Relaxed structures: F-43m DyNiSb(100) on P4/nmm NdOBr(001)

4 cells of DyNiSb(100) on 5 of NdOBr(001), with [01-1] along [120]; the film is strained by +1.7% and +1.7% in the plane and −0.6% along its normal. The learned potential PET-MAD placed the film on the substrate, for up to three pairs of terminations. DFT then relaxed up to 6 Å on each side of the interface, with the rest of the substrate held and the rest of the film rigid, and the same atoms of each slab alone.

The interface (30 Br, 28 Dy, 30 Nd, 28 Ni, 30 O and 28 Sb atoms), relaxed in r2SCAN+rVV10:
174
Lattice="4.0469 8.0938 0 -8.0938 4.0469 0 0 0 57.6" pbc="T T F"
Br -6.072 4.049 6.797
Br -2.025 4.049 6.797
Br 2.022 4.049 6.797
Br -2.025 8.096 6.797
Br 2.022 8.096 6.797
Nd -4.046 2.024 8.425
Nd 0.001 2.024 8.425
Nd -4.046 6.071 8.425
Nd 0.001 6.071 8.425
Nd -4.046 10.118 8.425
O -2.019 2.025 9.661
O -8.09 4.048 9.662
O -4.043 4.048 9.662
O 0.004 4.049 9.662
O -6.066 6.071 9.661
O -2.019 6.071 9.661
O 2.028 6.071 9.661
O -4.043 8.095 9.662
O 0.004 8.095 9.662
O -2.019 10.118 9.661
Nd -6.069 4.049 10.903
Nd -2.022 4.049 10.903
Nd 2.025 4.049 10.903
Nd -2.022 8.096 10.903
Nd 2.025 8.096 10.903
Br -4.047 2.023 12.437
Br 0 2.023 12.437
Br -4.047 6.07 12.437
Br 0 6.07 12.437
Br -4.047 10.117 12.437
Br -6.07 4.047 14.549
Br -2.023 4.047 14.549
Br 2.023 4.047 14.549
Br -2.023 8.094 14.549
Br 2.023 8.094 14.549
Nd -4.047 2.023 16.063
Nd 0 2.023 16.063
Nd -4.047 6.07 16.063
Nd 0 6.07 16.063
Nd -4.047 10.117 16.063
O 0 0 17.243
O -2.023 2.023 17.243
O -4.047 4.047 17.243
O 0 4.047 17.243
O -6.07 6.07 17.243
O -2.023 6.07 17.243
O 2.023 6.07 17.243
O -4.047 8.094 17.243
O 0 8.094 17.243
O -2.023 10.117 17.243
Nd -6.07 4.047 18.423
Nd -2.023 4.047 18.423
Nd 2.023 4.047 18.423
Nd -2.023 8.094 18.423
Nd 2.023 8.094 18.423
Br -4.047 2.023 19.938
Br 0 2.023 19.938
Br -4.047 6.07 19.938
Br 0 6.07 19.938
Br -4.047 10.117 19.938
Br -6.07 4.047 22.049
Br -2.023 4.047 22.049
Br 2.023 4.047 22.049
Br -2.023 8.094 22.049
Br 2.023 8.094 22.049
Nd -4.04 2.026 23.559
Nd -0.007 2.047 23.591
Nd 0.007 6.046 23.592
Nd -4.047 6.07 23.56
Nd -4.054 10.114 23.559
O -4.048 4.056 24.715
O -4.047 8.084 24.716
O -2.024 10.116 24.727
O -2.03 2.03 24.756
O 0 4.046 24.817
O -6.081 6.08 24.76
O -2.013 6.06 24.761
O 2.03 6.063 24.759
O 0.004 8.091 24.752
O 4.042 8.095 24.752
Nd -6.06 4.058 25.889
Nd -2.035 8.081 25.89
Nd 2.023 8.094 25.913
Nd -2.05 4.046 25.982
Nd -6.044 8.092 25.983
Br -4.092 2.163 27.425
Br -3.996 9.971 27.432
Br -4.051 6.07 27.461
Br -0.142 1.94 27.588
Br 0.137 6.153 27.591
Ni -3.105 3.016 29.503
Ni -5.034 9.138 29.5
Dy -0.943 1.989 30.74
Sb -2.066 5.014 30.725
Dy 0.895 6.119 30.741
Sb -6.074 7.14 30.724
Dy -5.146 4.088 30.822
Dy -2.996 8.066 30.819
Sb -0.008 9.12 30.843
Sb -4.091 11.129 30.842
Ni -0.024 4.054 32.317
Ni -4.072 6.077 32.351
Ni 1.998 8.101 32.379
Ni -2.049 10.124 32.4
Sb -1.027 2.027 33.884
Sb -5.095 4.061 33.912
Dy -2.048 5.049 33.894
Sb 0.977 6.081 33.884
Dy -6.095 7.105 33.894
Sb -3.05 8.093 33.911
Dy -0.017 9.117 33.933
Dy -4.081 11.131 33.933
Ni -3.061 3.042 35.462
Ni -7.107 5.066 35.462
Ni -1.037 7.089 35.462
Ni -5.084 9.112 35.462
Dy -1.037 2.03 37.027
Dy -5.084 4.054 37.027
Sb -2.049 5.066 37.027
Dy 0.986 6.077 37.027
Sb -6.096 7.089 37.027
Dy -3.061 8.101 37.027
Sb -0.025 9.112 37.027
Sb -4.072 11.136 37.027
Ni -0.025 4.054 38.591
Ni -4.072 6.077 38.591
Ni 1.998 8.101 38.591
Ni -2.049 10.124 38.591
Sb -1.037 2.03 40.156
Sb -5.084 4.054 40.156
Dy -2.049 5.066 40.156
Sb 0.986 6.077 40.156
Dy -6.096 7.089 40.156
Sb -3.061 8.101 40.156
Dy -0.025 9.112 40.156
Dy -4.072 11.136 40.156
Ni -3.061 3.042 41.72
Ni -7.107 5.066 41.72
Ni -1.037 7.089 41.72
Ni -5.084 9.112 41.72
Dy -1.037 2.03 43.284
Dy -5.084 4.054 43.284
Sb -2.049 5.066 43.284
Dy 0.986 6.077 43.284
Sb -6.096 7.089 43.284
Dy -3.061 8.101 43.284
Sb -0.025 9.112 43.284
Sb -4.072 11.136 43.284
Ni -0.025 4.054 44.849
Ni -4.072 6.077 44.849
Ni 1.998 8.101 44.849
Ni -2.049 10.124 44.849
Sb -1.037 2.023 46.408
Sb -5.077 4.063 46.407
Dy -2.04 5.064 46.411
Sb 0.993 6.086 46.407
Dy -6.098 7.095 46.411
Sb -3.06 8.094 46.408
Dy -0.028 9.118 46.411
Dy -4.064 11.134 46.411
Ni -3.057 3.045 47.961
Ni -7.104 5.069 47.959
Ni -1.034 7.092 47.959
Ni -5.08 9.116 47.961
Dy -1.071 1.956 49.52
Dy -5.037 4.14 49.516
Dy 1.033 6.164 49.516
Dy -3.094 8.026 49.52
Sb -2.035 5.068 49.575
Sb -6.099 7.099 49.576
Sb -0.029 9.122 49.576
Sb -4.059 11.138 49.575
Ni -0.021 4.056 50.64
Ni -2.045 10.126 50.64

The strained slab of F-43m DyNiSb(100) alone (28 Dy, 28 Ni and 28 Sb atoms), relaxed in r2SCAN+rVV10:
84
Lattice="4.0469 8.0938 0 -8.0938 4.0469 0 0 0 34.56" pbc="T T F"
Ni -3.061 3.036 6.878
Ni -5.084 9.106 6.878
Dy -0.959 1.986 7.935
Dy -5.166 4.089 7.935
Sb -2.048 5.065 7.871
Dy 0.905 6.112 7.935
Sb -6.1 7.08 7.871
Dy -2.983 8.056 7.934
Sb -0.029 9.103 7.871
Sb -4.072 11.135 7.872
Ni -0.025 4.048 9.501
Ni -4.073 6.071 9.501
Ni 1.997 8.094 9.501
Ni -2.049 10.118 9.501
Sb -1.029 2.021 11.028
Sb -5.092 4.053 11.028
Dy -2.054 5.05 11.024
Sb 0.978 6.076 11.028
Dy -6.091 7.094 11.024
Sb -3.053 8.091 11.028
Dy -0.021 9.117 11.024
Dy -4.078 11.12 11.024
Ni -3.059 3.036 12.585
Ni -7.106 5.06 12.585
Ni -1.036 7.083 12.585
Ni -5.083 9.107 12.585
Dy -1.036 2.025 14.15
Dy -5.083 4.048 14.15
Sb -2.048 5.06 14.15
Dy 0.987 6.071 14.15
Sb -6.095 7.083 14.15
Dy -3.06 8.095 14.15
Sb -0.024 9.107 14.15
Sb -4.071 11.13 14.15
Ni -0.024 4.048 15.714
Ni -4.071 6.071 15.714
Ni 1.999 8.095 15.714
Ni -2.048 10.118 15.714
Sb -1.036 2.025 17.279
Sb -5.083 4.048 17.279
Dy -2.048 5.06 17.279
Sb 0.987 6.071 17.279
Dy -6.095 7.083 17.279
Sb -3.06 8.095 17.279
Dy -0.024 9.107 17.279
Dy -4.071 11.13 17.279
Ni -3.059 3.036 18.843
Ni -7.106 5.06 18.843
Ni -1.036 7.083 18.843
Ni -5.083 9.107 18.843
Dy -1.036 2.025 20.407
Dy -5.083 4.048 20.407
Sb -2.048 5.06 20.407
Dy 0.987 6.071 20.407
Sb -6.095 7.083 20.407
Dy -3.06 8.095 20.407
Sb -0.024 9.107 20.407
Sb -4.071 11.13 20.407
Ni -0.024 4.048 21.972
Ni -4.071 6.071 21.972
Ni 1.999 8.095 21.972
Ni -2.048 10.118 21.972
Sb -1.036 2.017 23.531
Sb -5.076 4.057 23.53
Dy -2.039 5.058 23.534
Sb 0.994 6.08 23.53
Dy -6.097 7.089 23.534
Sb -3.059 8.088 23.531
Dy -0.027 9.113 23.534
Dy -4.063 11.128 23.534
Ni -3.056 3.039 25.084
Ni -7.103 5.063 25.082
Ni -1.033 7.087 25.082
Ni -5.079 9.11 25.084
Dy -1.07 1.95 26.642
Dy -5.036 4.134 26.639
Dy 1.034 6.158 26.639
Dy -3.093 8.02 26.642
Sb -2.034 5.062 26.698
Sb -6.098 7.093 26.699
Sb -0.028 9.116 26.699
Sb -4.058 11.132 26.698
Ni -0.02 4.05 27.763
Ni -2.044 10.121 27.763
